Relaxed structures from a DFT study of an O vacancy near the interface of amorphous SiO2 on amorphous InGaZnO4 (model 2)

They can include metastable forms and reference structures, such as a clean host or a free molecule. Learned potentials proposed many of the starting structures, and made any amorphous part.

A reaction's end (Ga20H2In20O149Si35Zn20), relaxed in r2SCAN:
246
Lattice="11 0 0 0 11 0 0 0 26.7144" pbc="T T T"
O 1.251 6.963 0.063
O 3.515 9.072 0.145
In 10.942 9.07 0.129
Zn 8.938 1.144 0.227
O 6.937 1.437 0.203
Zn 10.566 3.462 0.626
O 6.751 6.691 0.712
Zn 5.898 0.011 0.943
O 6.732 9.286 0.958
O 9.68 10.574 1.002
Ga 2.535 10.552 1.1
Zn 2.696 7.622 1.289
O 9.9 7.898 1.531
H 5.214 4.255 1.63
Zn 2.222 2.655 1.667
O 3.993 6.305 1.738
Zn 10.905 6.258 1.692
O 4.223 0.057 1.785
O 9.378 2.383 1.768
O 1.464 9.19 1.806
O 0.845 4.181 1.928
O 8.983 5.264 2.043
O 1.578 0.904 2.093
H 5.696 4.131 2.183
In 8.513 9.256 2.305
Zn 10.492 0.782 2.461
In 5.792 6.708 2.613
O 1.399 6.78 2.946
In 8.062 3.453 2.983
O 3.268 3.356 3.077
In 2.907 5.38 3.312
O 7.47 7.74 3.448
O 6.566 2.118 3.475
Ga 4.519 10.269 3.472
Ga 1.494 8.533 3.633
O 8.89 10.893 3.559
Ga 8.64 6.186 3.717
O 3.449 8.786 3.72
O 6.892 5.186 3.754
O 6.324 10.25 3.751
In 0.271 3.678 3.887
Zn 4.721 2.458 3.997
Zn 1.891 0.786 4.158
O 0.186 1.681 4.224
O 4.507 6.349 4.438
O 3.814 0.668 4.462
Ga 7.292 0.714 4.492
O 9.37 4.141 4.513
O 0.853 10.023 4.582
O 9.938 6.956 4.691
Zn 6.875 8.739 5.137
Zn 10.054 0.153 5.157
O 1.615 4.733 5.165
Ga 5.802 5.221 5.364
O 1.758 7.811 5.548
Ga 3.691 7.806 5.463
O 8.619 1.436 5.648
O 4.593 3.739 5.562
O 5.015 9.089 5.958
O 8.281 9.653 6.13
O 6.162 1.004 6.243
Ga 2.829 3.679 6.194
In 0.199 6.387 6.204
O 6.646 6.799 6.194
O 2.454 1.855 6.36
O 7.088 4.265 6.43
Ga 1.068 9.513 6.441
In 4.253 0.166 6.509
In 9.098 3.297 6.492
O 10.998 0.031 6.903
O 3.944 6.748 7.024
O 2.67 9.926 7.247
Zn 7.865 0.432 7.306
Zn 6.195 2.731 7.278
O 9.563 5.322 7.278
Ga 0.94 1.505 7.429
Ga 7.753 5.844 7.356
O 10.963 3.058 7.453
Zn 5.543 7.805 7.499
O 10.862 8.377 7.474
Ga 9.038 8.879 7.586
O 2.852 4.17 7.949
O 8.068 2.295 8.159
O 1.074 6.133 8.215
Ga 2.979 6.02 8.379
O 8.205 7.455 8.4
O 4.426 0.644 8.592
Zn 0.058 4.518 8.756
O 8.372 10.166 8.803
Zn 3.353 2.521 8.873
O 5.424 3.083 9.006
O 1.688 1.425 9.113
O 7.199 5.272 9.09
O 5.406 8.768 9.073
Ga 0.659 7.85 9.242
In 3.531 9.749 9.162
O 2.577 7.784 9.554
Ga 8.603 2.715 9.85
O 4.2 5.808 9.805
Ga 8.733 6.181 9.829
Ga 5.659 4.667 9.925
O 0.499 9.6 10.044
Zn 9.827 10.589 10.045
O 9.963 1.52 10.192
O 9.486 4.39 10.205
O 10.346 7.076 10.26
In 7.05 8.95 10.29
In 5.287 1.351 10.428
Ga 0.698 1.994 10.525
O 3.705 2.657 10.848
O 1.04 3.826 10.811
O 7.349 2.154 11.12
Ga 3.717 7.103 11.132
O 3.497 10.608 11.061
O 7.892 7.128 11.193
O 6.098 10.627 11.314
O 8.731 9.741 11.537
Ga 2.736 3.921 11.649
In 1.578 10.123 11.742
O 5.898 4.744 11.762
Zn 10.569 4.671 11.935
O 5.316 7.871 11.88
O 0.923 1.11 12.106
O 2.991 5.689 12.222
In 9.666 7.949 12.26
O 2.716 8.273 12.278
In 7.631 0.393 12.455
Zn 6.911 3.389 12.681
In 4.413 9.655 12.744
In 6.697 6.416 12.773
O 10.78 6.298 12.871
Zn 1.479 7.029 13.139
O 0.308 9.071 13.289
O 2.591 3.413 13.419
O 6.178 1.834 13.499
O 8.085 4.732 13.526
O 10.347 3.457 13.613
O 8.17 7.576 13.843
O 2.452 10.492 13.802
O 9.002 0.723 13.853
In 0.959 2.096 13.899
In 3.49 5.061 14.244
O 5.622 10.462 14.193
O 5.296 6.202 14.418
Si 1.148 9.847 14.478
Si 9.174 4.09 14.571
Si 5.619 0.975 14.766
O 0.182 0.057 15.008
O 2.18 6.48 15.038
Si 9.54 10.979 15.148
O 4.162 1.505 15.256
O 8.966 9.498 15.345
O 8.293 3.017 15.417
Si 8.173 8.105 15.369
O 4.032 8.213 15.623
O 1.645 2.448 15.746
Si 5.308 7.216 15.717
O 1.442 8.891 15.74
O 9.845 5.004 15.753
O 6.609 8.13 15.822
Si 2.52 7.733 16.022
O 6.613 1.127 16.053
O 3.877 3.963 16.145
Si 3.168 2.389 16.153
O 9.211 0.79 16.498
Si 7.996 1.848 16.484
O 8.891 7.241 16.514
O 5.1 6.197 16.962
Si 9.38 5.82 17.076
Si 4.636 4.722 17.421
O 2.515 7.426 17.592
O 3.175 1.936 17.696
O 5.888 3.849 17.864
O 8.183 5.071 17.87
O 7.984 2.419 17.991
O 10.53 6.109 18.175
O 0.753 0.758 18.407
Si 7.382 3.819 18.495
O 3.594 4.814 18.626
Si 2.028 1.733 18.811
Si 2.547 7.875 19.143
O 9.842 9.753 19.246
O 1.405 3.141 19.298
O 2.944 9.424 19.343
Si 10.842 0.023 19.547
Si 10.839 6.512 19.719
O 1.11 7.5 19.753
O 2.886 1.014 19.995
O 3.624 7.031 19.984
O 7.367 3.838 20.102
Si 3.776 5.439 20.118
O 9.927 1.116 20.344
O 9.684 7.401 20.444
O 0.122 5.123 20.525
Si 2.535 10.513 20.483
O 5.253 5.234 20.648
Si 9.288 8.965 20.602
O 0.94 10.445 20.603
Si 1.259 3.972 20.679
O 2.658 4.726 21.032
O 7.701 9.012 20.972
Si 6.479 4.449 21.312
Si 9.379 0.574 21.781
O 0.981 2.873 21.829
O 9.816 9.965 21.829
O 7.756 0.51 21.879
O 3.169 10.225 21.915
O 7.342 5.514 22.129
O 5.831 3.265 22.2
Si 7.256 9.978 22.231
O 5.67 9.81 22.318
O 10.001 1.513 22.934
Si 4.363 10.497 22.946
O 4.679 1.065 23.121
Si 0.411 2.27 23.203
O 9.499 4.956 23.44
O 8.807 7.401 23.37
Si 5.206 2.533 23.474
Si 8.172 5.905 23.458
O 7.867 9.727 23.722
O 1.337 1.222 24.042
O 3.898 3.303 24.109
O 0.372 3.477 24.264
O 0.806 5.989 24.412
Si 8.875 8.644 24.416
O 3.947 9.855 24.362
O 6.365 2.499 24.616
Si 10.636 4.871 24.557
O 7.309 5.678 24.771
O 3.074 7.36 24.882
O 10.323 9.136 24.876
Si 3.99 8.613 25.394
Si 1.98 6.317 25.475
O 5.541 8.157 25.509
Si 3.445 3.479 25.646
Si 1.164 1.253 25.667
O 8.168 8.179 25.811
O 2.761 4.917 25.882
O 10.005 4.853 26.075
O 10.745 1.805 26.221
O 2.358 2.351 26.241
Si 6.379 2.827 26.212
O 1.509 10.794 26.257
O 4.78 3.163 26.56
Si 6.759 8.07 26.556
In 7.856 5.015 26.653

A reaction's end (Ga20H2In20O149Si35Zn20), relaxed in r2SCAN:
246
Lattice="11 0 0 0 11 0 0 0 26.7144" pbc="T T T"
O 7.14 1.925 0.003
In 0.033 9.079 0.051
O 3.371 9.126 0.076
Zn 9.078 1.267 0.207
In 8.788 6.345 0.318
Zn 10.729 3.628 0.722
O 6.914 7.292 0.748
O 9.746 10.6 0.932
H 6.548 4.67 1.115
O 6.626 9.86 1.095
Ga 2.559 10.597 1.099
H 5.839 4.439 1.164
Zn 2.661 7.596 1.224
Zn 6.08 0.803 1.348
O 9.791 7.884 1.355
O 4.061 6.357 1.644
O 4.263 0.183 1.734
O 9.477 2.483 1.766
Zn 2.394 2.622 1.761
O 1.439 9.241 1.804
O 1.626 0.93 2.112
O 1.063 4.129 2.067
O 9.033 5.36 2.149
In 8.431 9.382 2.302
Zn 10.576 0.82 2.439
Zn 10.757 6.649 2.572
In 5.777 6.822 2.618
O 3.779 3.468 2.696
In 8.006 3.448 2.873
O 1.59 6.91 2.935
O 6.57 1.902 3.13
In 2.956 5.311 3.176
Ga 4.591 10.349 3.386
O 7.526 7.742 3.49
O 8.951 10.955 3.531
Ga 1.686 8.675 3.649
O 6.789 5.141 3.7
O 3.582 8.844 3.688
O 6.368 10.231 3.84
In 0.185 3.721 3.936
Ga 8.49 6.086 3.939
Zn 4.786 2.455 3.969
O 0.189 1.71 4.225
Zn 1.927 0.868 4.282
O 4.487 6.356 4.412
O 3.877 0.703 4.451
Ga 7.332 0.713 4.489
O 9.217 4.171 4.496
O 10.102 6.819 4.476
O 0.937 10.089 4.618
O 1.686 4.735 5.096
Zn 10.093 0.207 5.16
Zn 6.885 8.749 5.191
Ga 5.741 5.223 5.369
O 4.591 3.696 5.517
Ga 3.743 7.783 5.478
O 8.627 1.482 5.619
O 1.829 7.863 5.551
O 5.03 9.072 6.031
O 6.691 6.814 6.144
O 8.333 9.672 6.128
O 6.189 1.044 6.205
Ga 2.832 3.668 6.173
In 0.289 6.4 6.197
O 2.401 1.846 6.292
In 4.303 0.144 6.5
In 9.08 3.336 6.509
O 7.041 4.294 6.453
Ga 1.096 9.548 6.472
O 10.986 0.047 6.928
O 4.022 6.682 7.024
O 9.564 5.384 7.2
Zn 7.898 0.454 7.3
Zn 6.192 2.736 7.306
O 2.685 9.974 7.281
Ga 0.93 1.531 7.438
Ga 7.746 5.867 7.369
O 10.956 3.091 7.46
Zn 5.574 7.795 7.541
O 10.892 8.373 7.462
Ga 9.069 8.902 7.605
O 2.881 4.147 7.932
O 8.079 2.309 8.161
O 1.113 6.134 8.232
Ga 3.018 5.996 8.383
O 8.201 7.485 8.409
O 4.47 0.657 8.59
Zn 0.085 4.532 8.777
O 8.394 10.192 8.811
Zn 3.388 2.521 8.885
O 5.453 3.087 9.046
O 1.706 1.451 9.108
O 7.213 5.298 9.108
O 5.42 8.763 9.118
In 3.551 9.772 9.183
Ga 0.696 7.863 9.254
O 2.614 7.793 9.558
O 4.213 5.802 9.825
Ga 8.746 6.212 9.846
Ga 8.621 2.729 9.855
Ga 5.68 4.676 9.951
O 0.547 9.622 10.043
Zn 9.869 10.6 10.04
O 9.983 1.536 10.195
O 9.501 4.413 10.201
O 10.355 7.115 10.258
In 7.08 8.978 10.307
In 5.295 1.343 10.461
Ga 0.721 2.007 10.532
O 1.05 3.841 10.823
O 3.709 2.659 10.865
O 7.377 2.168 11.138
Ga 3.736 7.124 11.137
O 3.528 10.64 11.087
O 7.908 7.147 11.223
O 6.131 10.633 11.373
O 8.773 9.768 11.547
Ga 2.75 3.94 11.652
O 5.899 4.76 11.793
In 1.599 10.14 11.768
Zn 10.569 4.671 11.947
O 5.323 7.873 11.928
O 0.927 1.123 12.118
O 3.005 5.707 12.229
In 9.679 7.967 12.283
O 2.727 8.299 12.288
In 7.7 0.427 12.458
Zn 6.897 3.39 12.694
In 6.709 6.43 12.806
In 4.446 9.677 12.768
O 10.784 6.303 12.869
Zn 1.493 7.023 13.106
O 0.301 9.094 13.311
O 2.603 3.426 13.427
O 6.227 1.819 13.537
O 10.336 3.446 13.63
O 8.072 4.725 13.552
O 2.433 10.518 13.84
O 9.007 0.749 13.924
In 0.975 2.103 13.912
O 8.181 7.596 13.885
In 3.521 5.061 14.244
O 5.588 10.467 14.282
O 5.314 6.197 14.475
Si 1.135 9.855 14.511
Si 9.163 4.08 14.585
Si 5.636 0.991 14.81
O 2.175 6.468 14.99
O 0.175 0.054 15.085
Si 9.533 0.004 15.223
O 4.182 1.574 15.259
Si 8.172 8.123 15.411
O 8.937 9.53 15.416
O 8.294 3.043 15.491
O 9.837 5.023 15.738
O 4.017 8.186 15.693
O 1.651 2.479 15.763
Si 5.31 7.213 15.773
O 1.435 8.873 15.756
O 6.609 8.128 15.874
Si 2.491 7.69 16.007
O 6.602 1.168 16.125
Si 3.174 2.417 16.173
O 3.868 3.996 16.217
O 9.197 0.819 16.577
Si 7.986 1.885 16.567
O 8.909 7.262 16.553
O 5.117 6.208 17.035
Si 9.382 5.819 17.065
Si 4.64 4.74 17.489
O 2.421 7.267 17.556
O 3.182 1.915 17.702
O 8.187 5.106 17.903
O 5.89 3.87 17.953
O 7.98 2.471 18.087
O 10.576 6.022 18.136
O 0.704 0.824 18.427
Si 7.384 3.885 18.575
O 3.644 4.815 18.736
Si 2.041 1.721 18.819
Si 2.451 7.819 19.068
O 2.741 9.403 19.112
O 9.91 9.692 19.097
O 1.48 3.15 19.317
Si 10.795 0.018 19.51
Si 10.806 6.427 19.683
O 1.056 7.436 19.768
O 2.893 0.928 19.967
O 3.573 7.091 19.966
O 7.348 4.039 20.201
Si 3.754 5.512 20.197
O 9.752 0.967 20.349
O 9.589 7.307 20.319
Si 9.262 8.891 20.387
Si 2.475 10.416 20.358
O 0.074 5.06 20.53
O 7.643 9.037 20.607
O 0.892 10.491 20.598
Si 1.264 3.962 20.694
O 5.211 5.401 20.847
O 2.616 4.783 21.088
Si 6.318 4.391 21.408
O 3.179 9.844 21.671
O 9.81 9.751 21.698
Si 9.37 0.346 21.814
O 0.959 2.816 21.794
O 5.565 3.052 21.895
Si 7.239 9.621 22.086
O 7.79 0.173 22.186
O 5.666 9.61 22.354
O 4.367 0.898 22.682
O 6.972 5.125 22.708
Si 4.265 10.298 22.758
O 10.053 1.31 22.914
Si 0.383 2.216 23.167
Si 4.941 2.296 23.167
O 7.945 8.649 23.182
O 9.386 5.111 23.552
O 3.761 3.17 23.898
O 1.361 1.273 24.05
Si 7.858 5.247 24.039
O 0.181 3.469 24.144
O 0.89 5.958 24.237
O 3.788 9.875 24.23
O 6.125 2.058 24.258
Si 10.673 4.934 24.521
Si 8.587 8.249 24.591
O 3.178 7.367 24.751
O 7.931 6.689 24.857
O 10.133 8.28 24.962
O 7.352 4.19 25.196
Si 2.034 6.363 25.329
Si 3.903 8.706 25.341
Si 3.484 3.502 25.468
Si 6.424 2.886 25.615
O 5.479 8.438 25.571
Si 1.242 1.336 25.681
O 2.786 4.932 25.701
O 7.902 9.122 25.766
O 10.161 4.977 26.083
O 2.51 2.354 26.185
O 4.957 3.378 26.177
O 1.472 10.838 26.241
O 10.873 1.967 26.259
O 1.319 7.095 26.578
Si 6.622 8.705 26.665

A reaction's end (Ga20H2In20O149Si35Zn20), relaxed in r2SCAN:
246
Lattice="11 0 0 0 11 0 0 0 26.7144" pbc="T T T"
O 7.144 1.928 0.008
In 0.035 9.081 0.056
O 3.372 9.128 0.081
Zn 9.08 1.27 0.212
In 8.792 6.349 0.323
Zn 10.731 3.631 0.728
O 6.919 7.297 0.754
O 9.748 10.602 0.937
H 6.55 4.678 1.114
O 6.629 9.865 1.1
Ga 2.562 10.6 1.104
H 5.841 4.447 1.166
Zn 2.664 7.598 1.229
Zn 6.082 0.806 1.354
O 9.794 7.887 1.362
O 4.065 6.359 1.649
O 4.265 0.185 1.739
O 9.48 2.486 1.771
Zn 2.396 2.624 1.766
O 1.441 9.243 1.809
O 1.628 0.933 2.117
O 1.065 4.132 2.072
O 9.036 5.363 2.153
In 8.433 9.384 2.308
Zn 10.579 0.823 2.444
Zn 10.761 6.65 2.577
In 5.78 6.825 2.623
O 3.78 3.47 2.703
In 8.008 3.45 2.877
O 1.593 6.912 2.94
O 6.572 1.904 3.135
In 2.959 5.314 3.181
Ga 4.593 10.351 3.391
O 7.528 7.744 3.495
O 8.954 10.957 3.537
O 6.791 5.143 3.704
Ga 1.689 8.678 3.654
O 3.584 8.846 3.693
O 6.37 10.233 3.845
In 0.188 3.724 3.941
Ga 8.493 6.088 3.944
Zn 4.788 2.457 3.975
O 0.192 1.713 4.23
Zn 1.93 0.871 4.287
O 4.49 6.358 4.417
O 3.88 0.705 4.456
Ga 7.335 0.715 4.494
O 9.219 4.173 4.5
O 10.105 6.821 4.481
O 0.94 10.092 4.623
O 1.688 4.737 5.102
Zn 10.096 0.21 5.165
Zn 6.887 8.751 5.197
Ga 5.744 5.225 5.373
O 4.594 3.698 5.524
Ga 3.746 7.785 5.483
O 8.63 1.484 5.625
O 1.832 7.866 5.556
O 5.033 9.074 6.036
O 6.694 6.816 6.149
O 8.335 9.674 6.133
O 6.191 1.046 6.209
Ga 2.835 3.67 6.178
In 0.292 6.402 6.203
O 2.404 1.849 6.296
In 4.305 0.146 6.505
In 9.083 3.338 6.514
O 7.044 4.296 6.457
Ga 1.099 9.55 6.477
O 10.989 0.049 6.932
O 4.024 6.684 7.029
O 9.567 5.386 7.205
Zn 7.9 0.456 7.305
Zn 6.194 2.739 7.31
O 2.688 9.976 7.286
Ga 0.933 1.533 7.443
Ga 7.748 5.869 7.374
O 10.958 3.093 7.465
Zn 5.576 7.797 7.546
O 10.894 8.375 7.467
Ga 9.071 8.904 7.609
O 2.883 4.15 7.937
O 8.082 2.312 8.166
O 1.116 6.136 8.238
Ga 3.02 5.999 8.388
O 8.203 7.487 8.413
O 4.473 0.659 8.595
Zn 0.088 4.534 8.782
O 8.396 10.194 8.816
Zn 3.391 2.523 8.89
O 5.456 3.089 9.05
O 1.708 1.453 9.113
O 7.215 5.3 9.113
O 5.423 8.765 9.123
In 3.553 9.774 9.188
Ga 0.699 7.865 9.259
O 2.617 7.795 9.563
O 4.215 5.804 9.83
Ga 8.624 2.732 9.86
Ga 8.748 6.214 9.85
Ga 5.683 4.678 9.955
O 0.549 9.624 10.048
Zn 9.871 10.602 10.045
O 9.986 1.538 10.2
O 9.503 4.415 10.206
O 10.358 7.117 10.263
In 7.082 8.98 10.312
In 5.298 1.345 10.465
Ga 0.723 2.009 10.537
O 1.052 3.843 10.828
O 3.712 2.661 10.87
O 7.379 2.17 11.143
Ga 3.739 7.126 11.142
O 3.53 10.642 11.092
O 7.91 7.149 11.228
O 6.134 10.635 11.378
O 8.775 9.77 11.552
Ga 2.752 3.942 11.657
O 5.901 4.762 11.797
In 1.602 10.142 11.773
O 5.326 7.875 11.933
Zn 10.572 4.673 11.952
O 0.929 1.125 12.123
O 3.007 5.708 12.234
In 9.681 7.969 12.288
O 2.73 8.301 12.293
In 7.702 0.429 12.463
Zn 6.899 3.392 12.699
In 6.712 6.432 12.81
In 4.448 9.679 12.773
O 10.787 6.305 12.874
Zn 1.495 7.025 13.111
O 0.303 9.096 13.316
O 2.605 3.428 13.431
O 6.229 1.821 13.543
O 10.338 3.447 13.634
O 8.074 4.727 13.556
O 2.436 10.52 13.845
O 9.01 0.75 13.929
In 0.978 2.105 13.917
O 8.183 7.598 13.89
In 3.523 5.063 14.249
O 5.59 10.469 14.286
O 5.316 6.199 14.48
Si 1.137 9.857 14.516
Si 9.165 4.081 14.59
Si 5.638 0.993 14.815
O 2.178 6.47 14.995
O 0.177 0.056 15.09
Si 9.536 0.006 15.227
O 4.185 1.576 15.264
Si 8.175 8.125 15.416
O 8.94 9.532 15.421
O 8.297 3.045 15.495
O 9.839 5.025 15.743
O 4.019 8.188 15.698
O 1.654 2.481 15.767
Si 5.312 7.215 15.778
O 1.438 8.875 15.761
O 6.612 8.13 15.878
Si 2.494 7.691 16.012
O 6.604 1.17 16.13
Si 3.177 2.419 16.177
O 3.87 3.998 16.222
O 9.2 0.821 16.581
Si 7.988 1.887 16.572
O 8.911 7.263 16.558
O 5.119 6.21 17.04
Si 9.385 5.82 17.07
Si 4.642 4.741 17.493
O 2.423 7.269 17.561
O 3.184 1.917 17.706
O 8.19 5.108 17.908
O 5.893 3.872 17.958
O 7.982 2.473 18.091
O 10.579 6.023 18.14
O 0.707 0.825 18.431
Si 7.386 3.887 18.58
O 3.646 4.817 18.741
Si 2.044 1.722 18.824
Si 2.454 7.82 19.072
O 2.744 9.404 19.117
O 9.913 9.693 19.101
O 1.482 3.151 19.323
Si 10.798 0.019 19.514
Si 10.809 6.428 19.687
O 1.058 7.437 19.773
O 2.896 0.929 19.971
O 3.576 7.092 19.97
O 7.351 4.041 20.206
Si 3.756 5.513 20.201
O 9.591 7.308 20.323
O 9.754 0.968 20.353
Si 9.264 8.892 20.391
Si 2.478 10.418 20.362
O 0.076 5.061 20.534
O 7.646 9.038 20.611
O 0.894 10.492 20.602
Si 1.266 3.963 20.699
O 5.213 5.402 20.851
O 2.618 4.784 21.092
Si 6.321 4.393 21.412
O 3.182 9.846 21.675
O 9.813 9.752 21.702
Si 9.372 0.347 21.817
O 0.961 2.818 21.799
O 5.569 3.054 21.9
Si 7.242 9.622 22.09
O 7.792 0.173 22.189
O 5.668 9.61 22.359
O 4.372 0.899 22.686
O 6.975 5.128 22.711
Si 4.268 10.299 22.762
O 10.055 1.31 22.918
Si 0.384 2.218 23.172
Si 4.944 2.297 23.171
O 7.949 8.649 23.185
O 9.388 5.12 23.557
O 3.764 3.17 23.903
Si 7.859 5.251 24.044
O 1.364 1.277 24.056
O 0.175 3.47 24.148
O 0.895 5.958 24.242
O 3.79 9.876 24.235
O 6.128 2.058 24.263
Si 10.675 4.937 24.526
Si 8.587 8.251 24.596
O 3.181 7.368 24.756
O 7.929 6.691 24.863
O 10.133 8.277 24.971
O 7.355 4.191 25.198
Si 2.037 6.364 25.334
Si 3.905 8.708 25.346
Si 3.487 3.503 25.473
Si 6.427 2.887 25.619
O 5.481 8.44 25.577
Si 1.245 1.339 25.687
O 2.791 4.933 25.706
O 7.903 9.128 25.769
O 10.164 4.98 26.088
O 2.513 2.356 26.19
O 4.96 3.379 26.182
O 1.475 10.841 26.245
O 10.876 1.969 26.265
O 1.323 7.096 26.583
Si 6.625 8.709 26.669

A reaction's end (Ga20H2In20O149Si35Zn20), relaxed in r2SCAN:
246
Lattice="11 0 0 0 11 0 0 0 26.7144" pbc="T T T"
In 0.109 9.115 0.054
O 3.523 9.144 0.123
O 7.138 1.564 0.173
In 8.644 6.217 0.181
Zn 9.123 1.208 0.264
Zn 10.736 3.625 0.654
O 6.755 7.121 0.778
O 6.859 9.71 0.982
O 9.835 10.579 1.026
H 6.986 4.182 1.126
Ga 2.632 10.588 1.139
Zn 2.735 7.624 1.242
O 9.805 7.831 1.246
Zn 6.13 0.517 1.448
Zn 2.406 2.602 1.726
O 4.005 6.291 1.702
O 4.314 0.08 1.848
O 9.584 2.484 1.844
O 1.508 9.228 1.827
O 1.076 4.115 2.047
O 9.169 5.407 2.104
O 1.692 0.902 2.192
In 8.532 9.255 2.277
Zn 10.76 6.596 2.426
Zn 10.624 0.762 2.468
In 7.82 3.466 2.505
In 5.783 6.649 2.596
O 3.662 3.388 2.879
O 1.54 6.881 2.949
O 6.585 1.839 3.216
In 2.873 5.266 3.187
O 7.544 7.653 3.47
Ga 4.58 10.263 3.501
O 8.958 10.828 3.559
O 6.775 5.109 3.729
Ga 1.664 8.625 3.655
O 3.555 8.768 3.746
In 0.03 3.616 3.767
O 6.378 10.164 3.82
Ga 8.528 5.968 3.871
Zn 4.826 2.389 4.008
Zn 1.942 0.855 4.303
O 0.178 1.653 4.261
O 9.119 4.066 4.39
O 4.45 6.276 4.433
O 3.884 0.639 4.528
Ga 7.376 0.644 4.466
O 10.106 6.735 4.455
O 0.938 10.034 4.638
O 1.555 4.637 5.067
Zn 6.911 8.657 5.145
Zn 10.107 0.119 5.162
Ga 5.726 5.166 5.367
Ga 3.732 7.72 5.479
O 4.573 3.641 5.573
O 1.808 7.793 5.572
O 8.639 1.368 5.651
O 5.04 9.016 6.009
Ga 2.774 3.622 6.132
In 0.282 6.329 6.141
O 8.316 9.587 6.131
O 6.194 0.98 6.238
O 6.658 6.755 6.164
O 2.358 1.808 6.29
In 9.036 3.269 6.419
O 7.035 4.238 6.447
In 4.327 0.068 6.538
Ga 1.098 9.486 6.484
O 10.985 10.977 6.945
O 3.993 6.659 7.045
O 9.556 5.316 7.13
Zn 7.886 0.396 7.306
Zn 6.168 2.688 7.293
O 2.693 9.902 7.288
Ga 0.891 1.492 7.428
O 10.886 3.026 7.43
Ga 7.742 5.806 7.353
Zn 5.569 7.752 7.529
O 10.879 8.321 7.463
Ga 9.061 8.844 7.603
O 2.833 4.109 7.897
O 8.06 2.27 8.146
O 1.075 6.082 8.197
Ga 2.982 5.945 8.377
O 8.216 7.409 8.389
O 4.439 0.612 8.607
Zn 10.993 4.503 8.689
O 8.378 10.13 8.811
Zn 3.353 2.496 8.868
O 5.421 3.056 9.027
O 1.673 1.434 9.099
O 7.199 5.25 9.096
O 5.412 8.724 9.102
Ga 0.667 7.812 9.239
In 3.536 9.713 9.196
O 2.579 7.734 9.552
Ga 8.607 2.687 9.832
O 4.179 5.747 9.824
Ga 8.721 6.174 9.845
Ga 5.664 4.639 9.941
O 0.514 9.573 10.041
Zn 9.842 10.566 10.044
O 9.968 1.499 10.194
O 9.494 4.375 10.171
O 10.338 7.066 10.257
In 7.049 8.95 10.318
In 5.286 1.331 10.448
Ga 0.704 1.977 10.539
O 3.69 2.621 10.85
O 1.041 3.797 10.858
O 7.363 2.142 11.127
Ga 3.712 7.07 11.141
O 3.497 10.582 11.087
O 7.885 7.119 11.208
O 6.103 10.617 11.345
O 8.74 9.735 11.548
Ga 2.742 3.891 11.667
O 5.916 4.727 11.775
In 1.57 10.097 11.76
Zn 10.57 4.643 11.941
O 5.302 7.848 11.911
O 0.921 1.087 12.123
O 2.999 5.658 12.243
In 9.663 7.938 12.275
O 2.701 8.245 12.278
In 7.647 0.39 12.473
Zn 6.936 3.376 12.697
In 6.696 6.402 12.799
In 4.403 9.634 12.784
O 10.766 6.277 12.865
Zn 1.479 6.978 13.125
O 0.291 9.062 13.298
O 2.621 3.372 13.436
O 6.208 1.826 13.528
O 8.092 4.717 13.562
O 10.355 3.448 13.652
O 2.445 10.454 13.83
O 9.005 0.717 13.889
In 0.969 2.078 13.92
O 8.164 7.577 13.86
O 5.616 10.463 14.225
In 3.507 5.019 14.266
O 5.301 6.169 14.449
Si 1.132 9.815 14.5
Si 9.185 4.086 14.614
Si 5.638 0.976 14.799
O 0.179 0.03 15.045
O 2.16 6.429 15.005
Si 9.534 10.975 15.189
O 4.181 1.52 15.277
Si 8.149 8.105 15.388
O 8.948 9.495 15.381
O 8.313 3.027 15.488
O 4.001 8.164 15.636
Si 5.298 7.195 15.741
O 1.415 8.833 15.748
O 1.662 2.448 15.764
O 9.853 5.021 15.783
O 6.578 8.139 15.817
Si 2.488 7.664 16.009
O 6.623 1.138 16.095
Si 3.183 2.387 16.186
O 3.889 3.964 16.203
O 9.213 0.788 16.541
O 8.833 7.226 16.54
Si 8.004 1.857 16.554
O 5.12 6.19 17.002
Si 9.382 5.83 17.11
Si 4.678 4.71 17.472
O 2.474 7.279 17.563
O 3.189 1.923 17.722
O 5.946 3.848 17.887
O 8.237 5.057 17.951
O 8.002 2.414 18.075
O 10.538 6.173 18.185
O 0.738 0.792 18.392
Si 7.411 3.825 18.583
O 3.701 4.77 18.729
Si 2.033 1.726 18.83
Si 2.559 7.814 19.085
O 2.918 9.385 19.151
O 9.757 9.819 19.245
O 1.458 3.15 19.33
Si 10.831 0.035 19.521
Si 10.842 6.537 19.74
O 1.154 7.467 19.78
O 3.684 7.047 19.94
O 2.865 0.935 19.987
O 7.352 3.918 20.196
Si 3.825 5.466 20.196
O 10.016 1.165 20.372
Si 2.522 10.4 20.363
O 0.102 5.124 20.516
O 9.703 7.46 20.461
O 0.928 10.336 20.498
Si 9.272 9.02 20.623
Si 1.272 4.004 20.694
O 5.256 5.292 20.865
O 7.692 9.083 21.03
O 2.643 4.799 21.064
Si 6.474 4.435 21.47
O 3.183 9.936 21.739
O 7.809 0.607 21.846
Si 9.435 0.629 21.796
O 1.015 2.903 21.844
O 9.843 10.014 21.837
O 5.827 3.18 22.256
Si 7.264 10.107 22.254
O 5.682 9.995 22.386
O 7.308 5.383 22.459
O 4.208 1.123 22.713
Si 4.225 10.512 22.816
O 10.056 1.548 22.967
Si 0.467 2.314 23.232
Si 4.974 2.375 23.35
O 8.702 7.507 23.401
O 9.675 5.146 23.46
Si 8.272 5.952 23.635
O 7.914 9.891 23.733
O 1.393 1.274 24.078
O 3.85 3.327 24.069
O 0.441 3.533 24.274
O 1.052 6.045 24.279
O 3.814 9.994 24.285
Si 8.882 8.774 24.404
O 5.966 1.821 24.515
Si 10.843 4.993 24.541
O 3.329 7.421 24.805
O 10.366 9.16 24.838
O 7.697 5.768 25.111
Si 2.172 6.435 25.384
Si 4.026 8.794 25.35
H 7.357 3.651 25.525
O 5.628 8.576 25.474
Si 3.549 3.562 25.643
Si 1.271 1.35 25.706
O 8.175 8.39 25.848
Si 6.39 2.621 25.876
O 2.889 5.017 25.876
O 10.325 5.046 26.099
O 10.865 1.921 26.271
O 2.474 2.429 26.273
O 1.584 10.887 26.308
O 4.951 3.241 26.438
O 1.401 7.207 26.58
Si 6.743 8.498 26.613
